Relaxed structures: amorphous Si0.6Al0.4N1.2 on 4H-SiC

The learned potential PET-MAD made the insulator by melting and quenching. DFT then relaxed each cell, the stacks only partly.

A periodic stack with two interfaces, and hydrogen caps where the channel is cut (Al24C120H24N80Si156), relaxed in r2SCAN:
404
Lattice="9.2284 5.328 0 -9.2284 5.328 0 0 0 46.8461" pbc="T T T"
Si 1.556 2.641 0.034
Si -1.521 2.659 0.017
Si -6.171 5.29 0.017
Si -3.04 5.326 0.024
Si 3.092 5.327 0.029
Si 0.007 5.303 0.082
C 0.009 7.107 0.549
C 0.015 1.736 0.579
C -4.599 4.417 0.559
C 4.652 4.431 0.552
C -6.138 7.079 0.637
C -3.085 7.109 0.619
C 3.11 7.11 0.603
C 1.553 9.708 0.633
C -1.528 9.756 0.644
C -3.045 1.771 0.651
C -1.52 4.422 0.686
C 1.55 4.42 0.675
Si -3.073 1.775 2.518
Si 0 1.766 2.501
Si -4.613 4.431 2.488
Si -1.536 4.434 2.542
Si 1.539 4.434 2.538
Si 4.627 4.435 2.485
Si -6.145 7.1 2.519
Si -3.082 7.11 2.507
Si 0.003 7.111 2.492
Si 3.082 7.113 2.499
Si 1.54 9.749 2.514
Si -1.539 9.766 2.514
C -1.538 0.888 3.142
C 1.538 0.888 3.142
C -6.152 3.552 3.142
C -3.076 3.552 3.142
C 0 3.552 3.142
C 3.076 3.552 3.142
C 6.152 3.552 3.142
C -4.614 6.216 3.142
C -1.538 6.216 3.142
C 1.538 6.216 3.142
C 4.614 6.216 3.142
C 0 8.88 3.142
Si -1.538 0.888 5.036
Si 1.538 0.888 5.036
Si -6.152 3.552 5.036
Si -3.076 3.552 5.036
Si 0 3.552 5.036
Si 3.076 3.552 5.036
Si 6.152 3.552 5.036
Si -4.614 6.216 5.036
Si -1.538 6.216 5.036
Si 1.538 6.216 5.036
Si 4.614 6.216 5.036
Si 0 8.88 5.036
C -3.076 1.776 5.666
C 0 1.776 5.666
C 3.076 1.776 5.666
C -7.69 4.44 5.666
C -4.614 4.44 5.666
C -1.538 4.44 5.666
C 1.538 4.44 5.666
C 4.614 4.44 5.666
C 7.69 4.44 5.666
C -3.076 7.104 5.666
C 0 7.104 5.666
C 3.076 7.104 5.666
Si -3.076 1.776 7.554
Si 0 1.776 7.554
Si 3.076 1.776 7.554
Si -7.69 4.44 7.554
Si -4.614 4.44 7.554
Si -1.538 4.44 7.554
Si 1.538 4.44 7.554
Si 4.614 4.44 7.554
Si 7.69 4.44 7.554
Si -3.076 7.104 7.554
Si 0 7.104 7.554
Si 3.076 7.104 7.554
C 0 0 8.178
C -4.614 2.664 8.178
C -1.538 2.664 8.178
C 1.538 2.664 8.178
C 4.614 2.664 8.178
C -6.152 5.328 8.178
C -3.076 5.328 8.178
C 0 5.328 8.178
C 3.076 5.328 8.178
C 6.152 5.328 8.178
C -1.538 7.992 8.178
C 1.538 7.992 8.178
Si 0 0 10.071
Si -4.614 2.664 10.071
Si -1.538 2.664 10.071
Si 1.538 2.664 10.071
Si 4.614 2.664 10.071
Si -6.152 5.328 10.071
Si -3.076 5.328 10.071
Si 0 5.328 10.071
Si 3.076 5.328 10.071
Si 6.152 5.328 10.071
Si -1.538 7.992 10.071
Si 1.538 7.992 10.071
C -3.076 1.776 10.702
C 0 1.776 10.702
C 3.076 1.776 10.702
C -7.69 4.44 10.702
C -4.614 4.44 10.702
C -1.538 4.44 10.702
C 1.538 4.44 10.702
C 4.614 4.44 10.702
C 7.69 4.44 10.702
C -3.076 7.104 10.702
C 0 7.104 10.702
C 3.076 7.104 10.702
H -3.076 1.776 11.772
H 0 1.776 11.772
H 3.076 1.776 11.772
H -7.69 4.44 11.772
H -4.614 4.44 11.772
H -1.538 4.44 11.772
H 1.538 4.44 11.772
H 4.614 4.44 11.772
H 7.69 4.44 11.772
H -3.076 7.104 11.772
H 0 7.104 11.772
H 3.076 7.104 11.772
H -3.076 1.776 15.632
H 0 1.776 15.632
H 3.076 1.776 15.632
H -7.69 4.44 15.632
H -4.614 4.44 15.632
H -1.538 4.44 15.632
H 1.538 4.44 15.632
H 4.614 4.44 15.632
H 7.69 4.44 15.632
H -3.076 7.104 15.632
H 0 7.104 15.632
H 3.076 7.104 15.632
C -3.076 1.776 16.702
C 0 1.776 16.702
C 3.076 1.776 16.702
C -7.69 4.44 16.702
C -4.614 4.44 16.702
C -1.538 4.44 16.702
C 1.538 4.44 16.702
C 4.614 4.44 16.702
C 7.69 4.44 16.702
C -3.076 7.104 16.702
C 0 7.104 16.702
C 3.076 7.104 16.702
Si 0 0 17.333
Si -4.614 2.664 17.333
Si -1.538 2.664 17.333
Si 1.538 2.664 17.333
Si 4.614 2.664 17.333
Si -6.152 5.328 17.333
Si -3.076 5.328 17.333
Si 0 5.328 17.333
Si 3.076 5.328 17.333
Si 6.152 5.328 17.333
Si -1.538 7.992 17.333
Si 1.538 7.992 17.333
C 0 0 19.227
C -4.614 2.664 19.227
C -1.538 2.664 19.227
C 1.538 2.664 19.227
C 4.614 2.664 19.227
C -6.152 5.328 19.227
C -3.076 5.328 19.227
C 0 5.328 19.227
C 3.076 5.328 19.227
C 6.152 5.328 19.227
C -1.538 7.992 19.227
C 1.538 7.992 19.227
Si -3.076 1.776 19.85
Si 0 1.776 19.85
Si 3.076 1.776 19.85
Si -7.69 4.44 19.85
Si -4.614 4.44 19.85
Si -1.538 4.44 19.85
Si 1.538 4.44 19.85
Si 4.614 4.44 19.85
Si 7.69 4.44 19.85
Si -3.076 7.104 19.85
Si 0 7.104 19.85
Si 3.076 7.104 19.85
C -3.076 1.776 21.738
C 0 1.776 21.738
C 3.076 1.776 21.738
C -7.69 4.44 21.738
C -4.614 4.44 21.738
C -1.538 4.44 21.738
C 1.538 4.44 21.738
C 4.614 4.44 21.738
C 7.69 4.44 21.738
C -3.076 7.104 21.738
C 0 7.104 21.738
C 3.076 7.104 21.738
Si -1.538 0.888 22.369
Si 1.538 0.888 22.369
Si -6.152 3.552 22.369
Si -3.076 3.552 22.369
Si 0 3.552 22.369
Si 3.076 3.552 22.369
Si 6.152 3.552 22.369
Si -4.614 6.216 22.369
Si -1.538 6.216 22.369
Si 1.538 6.216 22.369
Si 4.614 6.216 22.369
Si 0 8.88 22.369
C -1.538 0.888 24.262
C 1.538 0.888 24.262
C -6.152 3.552 24.262
C -3.076 3.552 24.262
C 0 3.552 24.262
C 3.076 3.552 24.262
C 6.152 3.552 24.262
C -4.614 6.216 24.262
C -1.538 6.216 24.262
C 1.538 6.216 24.262
C 4.614 6.216 24.262
C 0 8.88 24.262
Si -0.003 1.786 24.922
Si 3.063 1.774 24.91
Si -7.689 4.448 24.905
Si -4.623 4.436 24.913
Si -1.541 4.438 24.893
Si 1.534 4.438 24.884
Si 4.614 4.437 24.891
Si -3.084 7.116 24.899
Si -0.008 7.107 24.86
Si 3.086 7.103 24.874
Si 6.158 7.096 24.904
Si -1.533 9.763 24.894
C -0.02 7.116 26.71
C 3.093 7.104 26.747
C 3.024 1.776 26.822
C -4.631 4.432 26.829
C 4.601 4.433 26.771
C -7.692 4.458 26.809
C -1.559 4.453 26.774
C 1.52 4.46 26.764
C -3.115 7.148 26.801
C 6.168 7.072 26.791
C -1.521 9.756 26.776
C -0.014 1.815 26.856
Si 1.539 7.967 27.314
Si -0.025 0.025 27.446
Si 3.077 5.339 27.359
Si 6.17 5.266 27.427
Si -3.087 5.375 27.385
Si -0.033 5.369 27.361
Si 4.636 7.941 27.428
Si -1.529 7.981 27.413
Si -1.572 2.692 27.48
Si 1.517 2.729 27.477
Si 4.527 2.673 27.451
Si -6.16 5.341 27.491
N 1.543 7.909 29.018
N 6.195 5.035 29.143
N 3.067 5.326 29.111
N -3.113 5.4 29.104
N 0.131 5.541 29.074
N -0.038 0.044 29.183
N 4.381 2.627 29.209
N -1.461 7.875 29.195
N 4.797 7.875 29.188
N -1.712 2.768 29.254
N 1.532 2.938 29.31
N -6.297 5.427 29.322
Si -3.097 3.776 29.665
Si 1.517 4.772 29.728
Al 1.406 9.61 29.807
Al -3.203 7.201 29.878
Si 0.157 7.21 29.858
Al 4.609 4.369 29.955
Al -0.225 1.681 30.225
Si 2.736 1.715 30.242
Al 5.958 6.533 30.225
Al 3.17 7.045 30.221
Al -1.411 9.662 30.158
Si -5.318 4.751 30.84
N 1.459 5.957 31.075
N 0.096 8.674 31.054
N -3.778 4.016 31.194
N 2.773 8.825 31.154
N 4.58 5.699 31.332
N 7.489 6.285 31.254
N 1.338 1.499 31.399
N -5.221 6.383 31.426
N -3.322 8.368 31.469
Si 1.404 8.79 32.21
Si -4.13 7.229 32.523
Al 5.262 4.497 32.698
Al -3.079 4.339 32.762
Si 1.549 5.958 32.767
Si -1.922 1.452 32.857
Si 1.235 1.027 33.093
N 1.331 7.488 33.336
N -7.624 4.706 33.355
N -3.269 5.981 33.422
N -2.31 2.98 33.502
N -0.4 1.155 33.599
N 1.83 4.673 33.65
N 4.518 2.974 33.734
N 6.403 5.534 33.927
N 1.916 1.984 34.444
Al 1.274 8.755 34.646
Si 8.077 5.648 34.819
Si 1.448 3.69 34.886
Si 3.577 2.263 35
Si -3.187 6.131 35.118
Al -1.724 3.098 35.244
N -0.431 9.558 35.428
N -0.122 4.078 35.636
Si 5.876 5.919 35.724
N -1.759 6.955 35.752
N -4.714 6.371 35.89
N -1.861 1.407 35.991
N -2.702 4.615 36.052
N 2.851 3.412 36.18
Si -1.712 8.622 36.273
N 2.044 8.562 36.267
N 6.054 4.242 36.39
Si -1.111 5.347 36.358
N 4.336 6.381 36.357
Al 4.25 4.532 36.967
Al 0.801 9.736 36.959
Si 3.204 7.585 37.117
Al -4.27 4.963 37.191
Al 1.711 2.324 37.312
N -0.602 8.545 37.723
N -8.041 5.961 37.879
N 1.964 6.47 37.934
N -0.788 5.685 38.032
N -5.179 3.551 38.08
Si 0.344 7.042 38.217
N 1.321 3.522 38.569
N 3.907 4.627 38.769
Si 2.23 4.966 38.851
N -3.561 5.417 39.101
Si -1.767 4.936 39.286
Si -1.062 8.894 39.399
Si -8.06 5.75 39.582
Si -4.957 4.243 39.691
N -2.76 8.672 39.717
N 0.284 7.715 39.805
Si 5.073 4.48 40.047
Si 0.561 3.264 40.072
N -1.167 3.497 40.068
N -0.352 10.225 40.242
N -6.447 5.186 40.253
Al -3.137 6.972 40.272
N 1.383 5.139 40.453
N 5.767 5.949 40.542
N -1.494 6.044 40.587
N 1.114 1.748 40.747
N -4.106 3.412 40.938
Si 0.258 6.416 40.87
N 4.108 3.882 41.349
Al -2.316 3.47 41.635
Al 7.259 5.727 41.576
Si 5.004 7.128 41.582
Si -7.023 5.954 41.783
Al 2.786 5.097 41.886
Al 0.007 9.188 41.95
Si -1.723 6.22 42.286
N 3.606 6.673 42.407
N -3.193 7.036 42.418
N -0.175 7.167 42.412
N -2.712 1.901 42.646
Al 4.474 2.657 42.553
N -7.735 4.645 42.69
N 7.749 4.482 42.758
N -6.164 6.917 42.848
N -1.619 4.654 42.878
N 1.45 4.961 43.074
Al 0.703 6.526 43.938
Al 3.381 6.92 44.237
Si -2.885 1.822 44.419
Si 1.527 9.738 44.395
Si -1.507 9.77 44.436
Si -6.267 6.968 44.533
Al -3.11 7.045 44.475
Si -1.534 4.441 44.563
Si 1.645 4.35 44.593
N 1.706 7.973 44.861
N -4.747 7.704 44.987
N 4.819 7.696 45.043
N 1.736 2.727 45.136
N -1.649 2.826 45.121
N -6.468 5.375 45.15
N 6.536 5.54 45.08
N -1.771 8.162 45.063
N 0.035 10.25 45.12
N 0.033 5.131 45.16
N -2.775 5.413 45.184
N 2.882 5.372 45.195
Si 6.214 5.354 46.805
Si 4.679 7.949 46.761
Si -4.628 7.973 46.778
Si -1.564 8.008 46.796
Si 1.582 7.95 46.754
Si 0.021 10.582 46.826

A periodic stack with two interfaces, and hydrogen caps where the channel is cut (Al24C120H24N80Si156), relaxed in r2SCAN:
404
Lattice="9.2284 5.328 0 -9.2284 5.328 0 0 0 46.7413" pbc="T T T"
Si -1.517 2.649 -0.004
Si -6.116 5.317 0.024
Si -3.067 5.283 0.032
Si 6.147 5.302 0.015
Si 0.001 5.274 0.108
Si -1.529 7.94 0.077
Si -4.596 7.961 0.069
C 3.103 7.095 0.531
C -0.003 1.725 0.591
C -4.604 4.389 0.63
C 1.577 4.388 0.62
C 4.611 4.429 0.607
C 6.166 7.087 0.577
C -1.538 9.747 0.646
C 1.545 9.73 0.563
C -1.547 4.394 0.668
C -6.148 7.093 0.657
C -3.059 7.058 0.683
C 0.02 7.074 0.651
Si -3.074 1.775 2.495
Si -0.003 1.765 2.501
Si 3.073 1.782 2.522
Si -4.615 4.422 2.506
Si -1.545 4.429 2.536
Si 1.558 4.426 2.498
Si 4.606 4.44 2.504
Si 7.691 4.443 2.523
Si -3.071 7.091 2.54
Si 0.007 7.101 2.523
Si 3.082 7.109 2.462
Si 1.539 9.757 2.488
C -1.538 0.888 3.142
C 1.538 0.888 3.142
C -6.152 3.552 3.142
C -3.076 3.552 3.142
C 0 3.552 3.142
C 3.076 3.552 3.142
C 6.152 3.552 3.142
C -4.614 6.216 3.142
C -1.538 6.216 3.142
C 1.538 6.216 3.142
C 4.614 6.216 3.142
C 0 8.88 3.142
Si -1.538 0.888 5.036
Si 1.538 0.888 5.036
Si -6.152 3.552 5.036
Si -3.076 3.552 5.036
Si 0 3.552 5.036
Si 3.076 3.552 5.036
Si 6.152 3.552 5.036
Si -4.614 6.216 5.036
Si -1.538 6.216 5.036
Si 1.538 6.216 5.036
Si 4.614 6.216 5.036
Si 0 8.88 5.036
C -3.076 1.776 5.666
C 0 1.776 5.666
C 3.076 1.776 5.666
C -7.69 4.44 5.666
C -4.614 4.44 5.666
C -1.538 4.44 5.666
C 1.538 4.44 5.666
C 4.614 4.44 5.666
C 7.69 4.44 5.666
C -3.076 7.104 5.666
C 0 7.104 5.666
C 3.076 7.104 5.666
Si -3.076 1.776 7.554
Si 0 1.776 7.554
Si 3.076 1.776 7.554
Si -7.69 4.44 7.554
Si -4.614 4.44 7.554
Si -1.538 4.44 7.554
Si 1.538 4.44 7.554
Si 4.614 4.44 7.554
Si 7.69 4.44 7.554
Si -3.076 7.104 7.554
Si 0 7.104 7.554
Si 3.076 7.104 7.554
C 0 0 8.178
C -4.614 2.664 8.178
C -1.538 2.664 8.178
C 1.538 2.664 8.178
C 4.614 2.664 8.178
C -6.152 5.328 8.178
C -3.076 5.328 8.178
C 0 5.328 8.178
C 3.076 5.328 8.178
C 6.152 5.328 8.178
C -1.538 7.992 8.178
C 1.538 7.992 8.178
Si 0 0 10.071
Si -4.614 2.664 10.071
Si -1.538 2.664 10.071
Si 1.538 2.664 10.071
Si 4.614 2.664 10.071
Si -6.152 5.328 10.071
Si -3.076 5.328 10.071
Si 0 5.328 10.071
Si 3.076 5.328 10.071
Si 6.152 5.328 10.071
Si -1.538 7.992 10.071
Si 1.538 7.992 10.071
C -3.076 1.776 10.702
C 0 1.776 10.702
C 3.076 1.776 10.702
C -7.69 4.44 10.702
C -4.614 4.44 10.702
C -1.538 4.44 10.702
C 1.538 4.44 10.702
C 4.614 4.44 10.702
C 7.69 4.44 10.702
C -3.076 7.104 10.702
C 0 7.104 10.702
C 3.076 7.104 10.702
H -3.076 1.776 11.772
H 0 1.776 11.772
H 3.076 1.776 11.772
H -7.69 4.44 11.772
H -4.614 4.44 11.772
H -1.538 4.44 11.772
H 1.538 4.44 11.772
H 4.614 4.44 11.772
H 7.69 4.44 11.772
H -3.076 7.104 11.772
H 0 7.104 11.772
H 3.076 7.104 11.772
H -3.076 1.776 15.632
H 0 1.776 15.632
H 3.076 1.776 15.632
H -7.69 4.44 15.632
H -4.614 4.44 15.632
H -1.538 4.44 15.632
H 1.538 4.44 15.632
H 4.614 4.44 15.632
H 7.69 4.44 15.632
H -3.076 7.104 15.632
H 0 7.104 15.632
H 3.076 7.104 15.632
C -3.076 1.776 16.702
C 0 1.776 16.702
C 3.076 1.776 16.702
C -7.69 4.44 16.702
C -4.614 4.44 16.702
C -1.538 4.44 16.702
C 1.538 4.44 16.702
C 4.614 4.44 16.702
C 7.69 4.44 16.702
C -3.076 7.104 16.702
C 0 7.104 16.702
C 3.076 7.104 16.702
Si 0 0 17.333
Si -4.614 2.664 17.333
Si -1.538 2.664 17.333
Si 1.538 2.664 17.333
Si 4.614 2.664 17.333
Si -6.152 5.328 17.333
Si -3.076 5.328 17.333
Si 0 5.328 17.333
Si 3.076 5.328 17.333
Si 6.152 5.328 17.333
Si -1.538 7.992 17.333
Si 1.538 7.992 17.333
C 0 0 19.227
C -4.614 2.664 19.227
C -1.538 2.664 19.227
C 1.538 2.664 19.227
C 4.614 2.664 19.227
C -6.152 5.328 19.227
C -3.076 5.328 19.227
C 0 5.328 19.227
C 3.076 5.328 19.227
C 6.152 5.328 19.227
C -1.538 7.992 19.227
C 1.538 7.992 19.227
Si -3.076 1.776 19.85
Si 0 1.776 19.85
Si 3.076 1.776 19.85
Si -7.69 4.44 19.85
Si -4.614 4.44 19.85
Si -1.538 4.44 19.85
Si 1.538 4.44 19.85
Si 4.614 4.44 19.85
Si 7.69 4.44 19.85
Si -3.076 7.104 19.85
Si 0 7.104 19.85
Si 3.076 7.104 19.85
C -3.076 1.776 21.738
C 0 1.776 21.738
C 3.076 1.776 21.738
C -7.69 4.44 21.738
C -4.614 4.44 21.738
C -1.538 4.44 21.738
C 1.538 4.44 21.738
C 4.614 4.44 21.738
C 7.69 4.44 21.738
C -3.076 7.104 21.738
C 0 7.104 21.738
C 3.076 7.104 21.738
Si -1.538 0.888 22.369
Si 1.538 0.888 22.369
Si -6.152 3.552 22.369
Si -3.076 3.552 22.369
Si 0 3.552 22.369
Si 3.076 3.552 22.369
Si 6.152 3.552 22.369
Si -4.614 6.216 22.369
Si -1.538 6.216 22.369
Si 1.538 6.216 22.369
Si 4.614 6.216 22.369
Si 0 8.88 22.369
C -1.538 0.888 24.262
C 1.538 0.888 24.262
C -6.152 3.552 24.262
C -3.076 3.552 24.262
C 0 3.552 24.262
C 3.076 3.552 24.262
C 6.152 3.552 24.262
C -4.614 6.216 24.262
C -1.538 6.216 24.262
C 1.538 6.216 24.262
C 4.614 6.216 24.262
C 0 8.88 24.262
Si 0 1.776 24.875
Si 3.086 1.782 24.889
Si -7.695 4.449 24.893
Si -4.615 4.441 24.886
Si -1.526 4.449 24.881
Si 1.529 4.445 24.909
Si 4.615 4.439 24.886
Si 7.688 4.448 24.896
Si -3.083 7.113 24.897
Si -0.006 7.103 24.888
Si 3.077 7.115 24.922
Si 6.134 7.106 24.87
C -0.022 1.799 26.748
C 6.097 7.133 26.749
C 3.096 1.804 26.77
C -7.706 4.484 26.786
C -4.61 4.471 26.767
C -1.517 4.472 26.777
C 1.52 4.463 26.812
C 4.612 4.46 26.769
C 7.67 4.485 26.821
C -3.095 7.147 26.802
C -0.031 7.13 26.767
C 3.063 7.149 26.847
Si -1.585 2.678 27.288
Si -0.011 0.044 27.429
Si 1.554 2.654 27.416
Si 3.072 5.341 27.418
Si -6.15 5.359 27.38
Si -3.053 5.358 27.365
Si 6.105 5.382 27.384
Si -1.562 8.032 27.415
Si 1.487 8.03 27.425
Si -4.622 2.732 27.484
Si 4.587 2.71 27.464
Si 0.011 5.389 27.459
N -1.624 2.557 29.022
N 1.538 2.355 29.074
N -6.068 5.247 29.122
N 3.152 5.188 29.087
N -3.003 5.353 29.094
N 1.216 8.13 29.102
N 6.011 5.472 29.214
N -1.599 8.082 29.19
N -0.069 0.136 29.275
N 4.602 2.816 29.287
N -4.349 2.926 29.263
N -0.016 5.602 29.314
Si -0.003 1.907 29.614
Si -4.511 4.656 29.813
Si -3.092 1.885 29.885
Al -7.621 4.411 29.942
Si 4.497 4.532 29.873
Si -0.117 7.365 29.866
Al 7.612 4.553 29.98
Al -3.203 7.079 30.028
Al -1.427 4.444 30.062
Al 1.732 5.383 30.236
Al -6.11 6.914 30.292
N -0.304 2.88 30.946
N -4.557 5.774 31.096
N 2.449 6.588 31.491
N -0.007 7.668 31.541
N -2.77 1.725 31.575
N 1.886 4.143 31.559
N 4.548 4.804 31.559
N -2.608 7.27 31.698
N 1.927 9.465 31.672
N 2.022 1.483 31.796
N -2.227 4.45 31.757
N 7.343 4.533 31.763
Si 1.023 2.828 32.078
Si -1.557 2.932 32.163
Si 1.654 7.871 32.201
Si 2.956 5.193 32.343
Si 5.986 5.462 32.315
Si -3.242 5.814 32.325
Si -1.42 8.292 32.362
Si -7.151 5.418 32.826
N -0.239 2.751 33.345
N -5.783 5 33.722
N -8.494 5.524 33.927
N 5.414 5.72 33.897
N 2.025 7.774 33.937
N 2.71 5.05 34.044
N -3.282 6.091 33.985
N -1.348 8.276 34.032
Si -5.985 3.534 34.544
Si -0.101 1.611 34.63
Al -2.997 7.713 34.674
Al 5.997 7.184 34.831
N -4.34 3.207 34.906
Si 4.205 5.035 34.961
Al -4.286 5.068 35.015
Si 1.995 6.409 35.04
N -1.6 1.522 35.44
Si -8.038 5.117 35.565
Si -0.607 8.155 35.562
N 5.022 3.657 35.657
N 1.107 1.514 35.956
N -6.642 4.236 36.037
N 0.485 6.798 35.987
N 3.451 6.201 36.055
N -0.175 9.663 36.273
N -2.132 7.539 36.386
N -4.206 5.399 36.937
Al 8.147 5.869 36.95
Si -3.27 8.756 37.054
Si -5.842 4.825 37.448
Si -2.802 6.213 37.537
Si 1.268 1.939 37.627
Si -0.024 6.461 37.716
Al 3.278 6.919 37.688
N 6.749 4.793 37.958
N -1.35 5.304 38.008
N -0.393 1.887 38.138
N -6.742 6.082 38.189
N 2.192 3.319 38.338
N 1.589 6.237 38.359
N -3.32 7.693 38.515
N 3.261 8.646 38.455
N -0.311 7.931 38.806
Al -1.158 3.408 38.881
Si 2.387 4.838 39.027
Al 5.81 6.064 39.03
Si -1.871 8.701 39.085
N 3.995 5.793 39.153
Al 3.169 2.006 39.316
Al 1.558 7.928 39.309
N -3.139 2.428 39.749
Al -4.873 3.39 39.997
N -2.09 9.297 40.648
N -0.571 3.496 40.659
N 2.186 4.907 40.71
N -4.729 5.093 40.69
N 2.653 2.075 41.047
Si 3.405 6.048 40.97
N 2.707 7.741 40.978
Al -2.066 2.494 41.349
Al 1.327 3.417 41.35
N -1.957 6.359 41.625
Si -5.929 5.994 41.755
Al -0.909 4.831 41.933
Si 6.294 4.996 41.927
Si -3.456 5.463 41.854
Si -1.679 8.047 41.906
N 4.679 5.769 42.096
Al 1.671 8.76 42.224
N 7.316 6.299 42.398
N -2.682 3.961 42.541
N -7.193 5.15 42.546
N -0.095 8.31 42.626
N -4.577 6.259 42.843
N 0.602 4.301 42.911
N -2.849 8.884 42.869
Al 4.583 6.158 44.086
Al -7.577 5.958 44.216
Al 7.682 6.172 44.178
Si -3.01 3.635 44.262
Al 1.395 5.923 44.331
Si -0.12 8.643 44.337
Si 0.169 3.589 44.421
Si -4.567 6.204 44.509
Si -3.049 8.789 44.517
N -4.278 2.57 44.8
N 1.319 2.416 44.929
N -1.477 2.743 44.859
N 3.081 5.472 44.886
N 1.281 7.81 44.883
N -0.02 10.444 44.853
N -3.209 5.191 45.035
N 6.131 5.209 44.965
N -6.022 5.531 45.093
N -4.357 7.848 45.1
N -1.568 8.105 45.093
N 0.028 5.101 45.186
Si -4.577 2.649 46.58
Si 3.082 5.311 46.612
Si 1.544 7.938 46.643
Si 1.552 2.596 46.668
Si -0.004 10.591 46.705
